Relaxed crystal structures

CuCdGaS3 (C2221), relaxed in HSE06:
{"group": "C222_1", "cell": {"a": 16.564, "b": 5.547, "c": 5.486}, "sites": [["Cu", "4a", 0.0768, 0, 0], ["Ga", "4a", 0.4233, 0, 0], ["Cd", "4a", 0.7472, 0, 0], ["S", "4b", 0, 0.256, 0.25], ["S", "8c", 0.1533, 0.7493, 0.2592]]}

CuGaSnS4 (I-4), relaxed in HSE06:
{"group": "I-4", "cell": {"a": 5.465, "c": 10.476}, "sites": [["Cu", "2a", 0, 0, 0], ["Ga", "2c", 0, 0.5, 0.25], ["Sn", "2b", 0, 0, 0.5], ["S", "8g", 0.2449, 0.2436, 0.8678]]}

CuMg2GaS4 (Pmn21), relaxed in HSE06:
{"group": "Pmn2_1", "cell": {"a": 7.809, "b": 6.727, "c": 6.357}, "sites": [["Mg", "4b", 0.2514, 0.3254, 0], ["Cu", "2a", 0, 0.8375, -0.0004], ["Ga", "2a", 0, 0.1694, 0.4993], ["S", "4b", 0.2449, 0.3255, 0.3865], ["S", "2a", 0, 0.161, 0.8589], ["S", "2a", 0, 0.8536, 0.3684]]}
